Relaxed structures from a DFT study of cyclo[C(CHCH3)CHCHCHCHCH] adsorbed on Mo(321)

They can include metastable forms and reference structures, such as a clean host or a free molecule. Learned potentials proposed many of the starting structures, and made any amorphous part.

A slab (C8H9Mo66), relaxed in rev-vdW-DF2 with the first 30 atoms held:
83
Lattice="9.9571 0 0 -1.9914 11.1768 0 0 0 25" pbc="T T F"
Mo 0 0 6
Mo 7.966 1.863 6
Mo 5.974 3.726 6
Mo 3.983 5.588 6
Mo 1.991 7.451 6
Mo 0 9.314 6
Mo 2.987 0.532 6.841
Mo 0.996 2.395 6.841
Mo 8.961 4.258 6.841
Mo 6.97 6.121 6.841
Mo 4.978 7.983 6.841
Mo 2.987 9.846 6.841
Mo 5.974 1.065 7.683
Mo 3.983 2.927 7.683
Mo 1.991 4.79 7.683
Mo 0 6.653 7.683
Mo 7.966 8.516 7.683
Mo 5.974 10.379 7.683
Mo 8.961 1.597 8.525
Mo 6.97 3.46 8.525
Mo 4.978 5.322 8.525
Mo 2.987 7.185 8.525
Mo 0.996 9.048 8.525
Mo -0.996 10.911 8.525
Mo 3.983 0.266 9.366
Mo 1.991 2.129 9.366
Mo 0 3.992 9.366
Mo 7.966 5.854 9.366
Mo 5.974 7.717 9.366
Mo 3.983 9.58 9.366
Mo 6.993 0.802 10.216
Mo 5.005 2.663 10.227
Mo 3.006 4.521 10.22
Mo 1.018 6.38 10.219
Mo -0.975 8.246 10.211
Mo 6.986 10.109 10.213
Mo 6.007 5.034 11.049
Mo 0.035 1.307 11.062
Mo 8.005 3.184 11.082
Mo 4.022 6.895 11.075
Mo 2.033 8.757 11.07
Mo 0.037 10.621 11.064
Mo 3.012 1.838 11.896
Mo 1.027 3.724 11.931
Mo -0.973 5.594 11.878
Mo 6.979 7.441 11.873
Mo 4.998 9.319 11.885
Mo 3.027 11.158 11.897
Mo 7.985 0.516 12.774
Mo 5.98 2.389 12.76
Mo 3.998 4.243 12.758
Mo 2.024 6.12 12.785
Mo 0.056 7.953 12.775
Mo 7.988 9.813 12.766
Mo 4.984 6.696 13.45
Mo 0.963 1.075 13.478
Mo 8.971 2.902 13.5
Mo 6.973 4.815 13.54
Mo 2.982 8.567 13.487
Mo 0.962 10.394 13.485
Mo 3.942 1.556 14.204
Mo 1.991 3.435 14.226
Mo 3.968 10.887 14.235
Mo -0.051 5.323 14.302
Mo 7.937 7.252 14.296
Mo 5.973 9.089 14.298
C 6.818 4.252 15.741
H 6.074 3.457 15.82
C 8.227 3.921 15.783
H 8.468 2.845 15.882
C 6.428 5.618 15.861
H 5.358 5.843 15.983
C 6.964 8.042 16.249
C 7.374 6.633 16.305
C -0.784 4.863 16.351
C 8.765 6.245 16.442
H 5.853 8.12 16.383
H -1.157 9.087 16.791
H 7.371 10.113 16.766
H -0.513 6.945 16.934
H 0.051 4.497 16.954
C 7.726 9.102 17.028
H 7.604 8.972 18.119

A slab (C8H9Mo66), relaxed in rev-vdW-DF2 with the first 30 atoms held:
83
Lattice="9.9571 0 0 -1.9914 11.1768 0 0 0 25" pbc="T T F"
Mo 0 0 6
Mo 7.966 1.863 6
Mo 5.974 3.726 6
Mo 3.983 5.588 6
Mo 1.991 7.451 6
Mo 0 9.314 6
Mo 2.987 0.532 6.841
Mo 0.996 2.395 6.841
Mo 8.961 4.258 6.841
Mo 6.97 6.121 6.841
Mo 4.978 7.983 6.841
Mo 2.987 9.846 6.841
Mo 5.974 1.065 7.683
Mo 3.983 2.927 7.683
Mo 1.991 4.79 7.683
Mo 0 6.653 7.683
Mo 7.966 8.516 7.683
Mo 5.974 10.379 7.683
Mo 8.961 1.597 8.525
Mo 6.97 3.46 8.525
Mo 4.978 5.322 8.525
Mo 2.987 7.185 8.525
Mo 0.996 9.048 8.525
Mo -0.996 10.911 8.525
Mo 3.983 0.266 9.366
Mo 1.991 2.129 9.366
Mo 0 3.992 9.366
Mo 7.966 5.854 9.366
Mo 5.974 7.717 9.366
Mo 3.983 9.58 9.366
Mo 6.993 0.796 10.216
Mo 5.005 2.665 10.218
Mo 3.012 4.527 10.23
Mo 1.016 6.377 10.223
Mo -0.977 8.242 10.212
Mo 6.988 10.11 10.211
Mo 0.035 1.302 11.063
Mo 8.008 3.173 11.063
Mo 6.011 5.051 11.081
Mo 4.013 6.892 11.059
Mo 2.029 8.752 11.074
Mo 0.042 10.619 11.065
Mo 3.025 1.841 11.894
Mo 1.027 3.713 11.907
Mo -0.965 5.597 11.921
Mo 6.978 7.468 11.872
Mo 4.991 9.293 11.869
Mo 3.021 11.166 11.895
Mo 7.992 0.475 12.773
Mo 6 2.396 12.77
Mo 4 4.245 12.762
Mo 2.007 6.108 12.788
Mo 0.049 7.965 12.766
Mo 8.01 9.809 12.768
Mo 0.964 1.065 13.481
Mo 8.94 2.944 13.458
Mo 6.988 4.778 13.467
Mo 2.981 8.563 13.464
Mo 0.963 10.407 13.484
Mo 5.002 6.704 13.585
Mo 3.956 1.57 14.223
Mo 1.986 3.409 14.197
Mo 3.934 10.931 14.219
Mo -0.041 5.329 14.321
Mo 7.949 7.218 14.307
Mo 5.921 9.075 14.347
C 6.347 5.757 15.745
H 6.541 4.663 15.77
C 4.945 6.141 15.798
H 4.18 5.366 15.872
H -0.276 4.138 15.966
C 4.615 7.498 16.071
C 8.784 6.233 16.31
C 7.365 6.632 16.305
H 3.565 7.752 16.251
C 7.019 8.029 16.438
C 5.623 8.454 16.444
C -0.791 4.832 16.737
H -0.536 7 16.766
H 7.748 8.693 16.909
H 8.296 4.227 17.027
H 5.334 9.328 17.034
H -0.071 4.852 17.567

A slab (C8H9Mo66), relaxed in rev-vdW-DF2 with the first 30 atoms held:
83
Lattice="9.9571 0 0 -1.9914 11.1768 0 0 0 25" pbc="T T F"
Mo 0 0 6
Mo 7.966 1.863 6
Mo 5.974 3.726 6
Mo 3.983 5.588 6
Mo 1.991 7.451 6
Mo 0 9.314 6
Mo 2.987 0.532 6.841
Mo 0.996 2.395 6.841
Mo 8.961 4.258 6.841
Mo 6.97 6.121 6.841
Mo 4.978 7.983 6.841
Mo 2.987 9.846 6.841
Mo 5.974 1.065 7.683
Mo 3.983 2.927 7.683
Mo 1.991 4.79 7.683
Mo 0 6.653 7.683
Mo 7.966 8.516 7.683
Mo 5.974 10.379 7.683
Mo 8.961 1.597 8.525
Mo 6.97 3.46 8.525
Mo 4.978 5.322 8.525
Mo 2.987 7.185 8.525
Mo 0.996 9.048 8.525
Mo -0.996 10.911 8.525
Mo 3.983 0.266 9.366
Mo 1.991 2.129 9.366
Mo 0 3.992 9.366
Mo 7.966 5.854 9.366
Mo 5.974 7.717 9.366
Mo 3.983 9.58 9.366
Mo 6.993 0.798 10.216
Mo 5.002 2.661 10.222
Mo 3.009 4.523 10.226
Mo 1.015 6.383 10.213
Mo -0.973 8.243 10.202
Mo 6.984 10.108 10.213
Mo 6.008 5.042 11.043
Mo 4.024 6.891 11.048
Mo 0.026 1.322 11.077
Mo 8.001 3.183 11.096
Mo 2.042 8.755 11.065
Mo 0.034 10.619 11.065
Mo 3.011 1.833 11.896
Mo 1.034 3.715 11.91
Mo -0.959 5.581 11.929
Mo 6.985 7.428 11.873
Mo 5 9.3 11.88
Mo 3.028 11.156 11.893
Mo 5.97 2.383 12.74
Mo 4.011 4.237 12.74
Mo 7.98 0.502 12.777
Mo 2.06 6.107 12.777
Mo 0.052 7.979 12.765
Mo 7.975 9.826 12.751
Mo 0.95 1.09 13.485
Mo 2.994 8.562 13.466
Mo 0.954 10.401 13.49
Mo 8.931 2.915 13.558
Mo 6.973 4.778 13.611
Mo 5.076 6.675 13.552
Mo 3.928 1.54 14.203
Mo 1.977 3.441 14.221
Mo 0.074 5.322 14.235
Mo 3.974 10.854 14.225
Mo 8.136 7.303 14.265
Mo 5.93 9.008 14.3
C 7.362 3.613 15.61
C 5.838 5.623 15.678
H 8.414 3.313 15.843
C 7.166 5.043 15.835
H 4.984 4.983 15.915
C 5.618 7.074 15.881
H 6.638 1.606 15.979
H 5.345 2.844 15.998
C 8.309 5.915 16.13
C 6.802 7.885 16.246
C 6.399 2.644 16.273
H 4.683 7.323 16.394
H -0.743 5.421 16.54
C 8.072 7.277 16.509
H 6.629 8.863 16.728
H -1.089 7.865 16.97
H 6.469 2.707 17.375

A slab (C8H9Mo66), relaxed in rev-vdW-DF2 with the first 30 atoms held:
83
Lattice="9.9571 0 0 -1.9914 11.1768 0 0 0 25" pbc="T T F"
Mo 0 0 6
Mo 7.966 1.863 6
Mo 5.974 3.726 6
Mo 3.983 5.588 6
Mo 1.991 7.451 6
Mo 0 9.314 6
Mo 2.987 0.532 6.841
Mo 0.996 2.395 6.841
Mo 8.961 4.258 6.841
Mo 6.97 6.121 6.841
Mo 4.978 7.983 6.841
Mo 2.987 9.846 6.841
Mo 5.974 1.065 7.683
Mo 3.983 2.927 7.683
Mo 1.991 4.79 7.683
Mo 0 6.653 7.683
Mo 7.966 8.516 7.683
Mo 5.974 10.379 7.683
Mo 8.961 1.597 8.525
Mo 6.97 3.46 8.525
Mo 4.978 5.322 8.525
Mo 2.987 7.185 8.525
Mo 0.996 9.048 8.525
Mo -0.996 10.911 8.525
Mo 3.983 0.266 9.366
Mo 1.991 2.129 9.366
Mo 0 3.992 9.366
Mo 7.966 5.854 9.366
Mo 5.974 7.717 9.366
Mo 3.983 9.58 9.366
Mo 6.986 0.786 10.214
Mo 4.996 2.656 10.212
Mo 3.01 4.525 10.215
Mo 1.02 6.39 10.212
Mo -0.973 8.247 10.229
Mo 6.987 10.102 10.223
Mo 0.048 1.3 11.069
Mo 8 3.169 11.065
Mo 6.006 5.032 11.064
Mo 4.016 6.916 11.075
Mo 2.021 8.773 11.074
Mo 0.035 10.613 11.064
Mo 4.987 0.002 11.857
Mo 3.014 1.843 11.9
Mo 1.04 3.72 11.891
Mo -0.959 5.56 11.893
Mo 7.003 7.425 11.899
Mo 5.01 9.316 11.923
Mo 0.011 7.957 12.745
Mo 8.011 0.527 12.761
Mo 6.004 2.353 12.764
Mo 4.011 4.231 12.77
Mo 2.019 6.119 12.772
Mo 7.98 9.822 12.778
Mo 0.971 1.123 13.452
Mo 8.93 2.955 13.476
Mo 6.93 4.792 13.486
Mo 4.97 6.674 13.48
Mo 2.975 8.52 13.556
Mo 1.006 10.41 13.597
Mo 1.962 3.467 14.214
Mo -0.049 5.281 14.219
Mo 7.947 7.125 14.218
Mo 3.98 1.624 14.27
Mo 6.007 9.007 14.268
Mo 4.051 10.909 14.291
H 0.963 7.879 15.687
C 1.463 8.85 15.681
C 0.654 10.02 15.825
C 2.873 8.9 15.912
C 3.302 0.1 16.039
H -0.416 9.917 16.004
H 3.392 7.968 16.163
C 4.988 10.167 16.248
C 4.739 0.183 16.3
C 3.53 10.142 16.297
H 2.666 0.918 16.402
H 5.419 9.142 16.426
H 7.446 1.086 16.639
H 8.835 0.005 16.701
H 5.11 1.044 16.865
C 7.768 0.08 16.952
H 7.658 0.012 18.049

A slab (C8H9Mo66), relaxed in rev-vdW-DF2 with the first 30 atoms held:
83
Lattice="9.9571 0 0 -1.9914 11.1768 0 0 0 25" pbc="T T F"
Mo 0 0 6
Mo 7.966 1.863 6
Mo 5.974 3.726 6
Mo 3.983 5.588 6
Mo 1.991 7.451 6
Mo 0 9.314 6
Mo 2.987 0.532 6.841
Mo 0.996 2.395 6.841
Mo 8.961 4.258 6.841
Mo 6.97 6.121 6.841
Mo 4.978 7.983 6.841
Mo 2.987 9.846 6.841
Mo 5.974 1.065 7.683
Mo 3.983 2.927 7.683
Mo 1.991 4.79 7.683
Mo 0 6.653 7.683
Mo 7.966 8.516 7.683
Mo 5.974 10.379 7.683
Mo 8.961 1.597 8.525
Mo 6.97 3.46 8.525
Mo 4.978 5.322 8.525
Mo 2.987 7.185 8.525
Mo 0.996 9.048 8.525
Mo -0.996 10.911 8.525
Mo 3.983 0.266 9.366
Mo 1.991 2.129 9.366
Mo 0 3.992 9.366
Mo 7.966 5.854 9.366
Mo 5.974 7.717 9.366
Mo 3.983 9.58 9.366
Mo 6.986 0.793 10.211
Mo 5 2.665 10.22
Mo 3.013 4.524 10.23
Mo 1.018 6.384 10.226
Mo -0.979 8.243 10.214
Mo 6.992 10.108 10.202
Mo 2.026 8.753 11.043
Mo 0.037 1.3 11.062
Mo 7.994 3.178 11.065
Mo 6.005 5.049 11.093
Mo 4.02 6.903 11.053
Mo 0.046 10.618 11.066
Mo 3.03 1.844 11.893
Mo 1.024 3.692 11.899
Mo -0.966 5.576 11.915
Mo 7.004 7.449 11.93
Mo 4.994 9.295 11.873
Mo 3.006 11.165 11.872
Mo 2.002 6.095 12.741
Mo 7.979 0.506 12.753
Mo 5.992 2.357 12.768
Mo 3.993 4.252 12.778
Mo 0.054 7.971 12.775
Mo 8.01 9.833 12.771
Mo 0.955 1.081 13.492
Mo 8.933 2.932 13.467
Mo 6.98 4.771 13.513
Mo 3.06 8.555 13.528
Mo 0.999 10.427 13.464
Mo 4.956 6.653 13.611
Mo 3.964 1.54 14.226
Mo 1.942 3.389 14.211
Mo -0.008 5.3 14.22
Mo 8.012 7.176 14.246
Mo 6.102 9.136 14.27
Mo 3.935 10.88 14.299
C 3.604 7.536 15.645
H 3.879 4.955 15.714
C 4.874 5.413 15.676
H 6.982 4.677 15.774
H 2.698 6.954 15.845
C 4.859 6.828 15.868
C 3.495 8.988 15.866
H 5.707 3.461 16.064
C 6.068 7.61 16.135
C 5.96 4.52 16.215
C 4.733 9.713 16.232
H 2.571 9.305 16.359
H 6.95 7.063 16.519
C 5.949 8.991 16.495
H 4.631 10.681 16.749
H 6.784 9.498 16.984
H 6.124 4.689 17.296
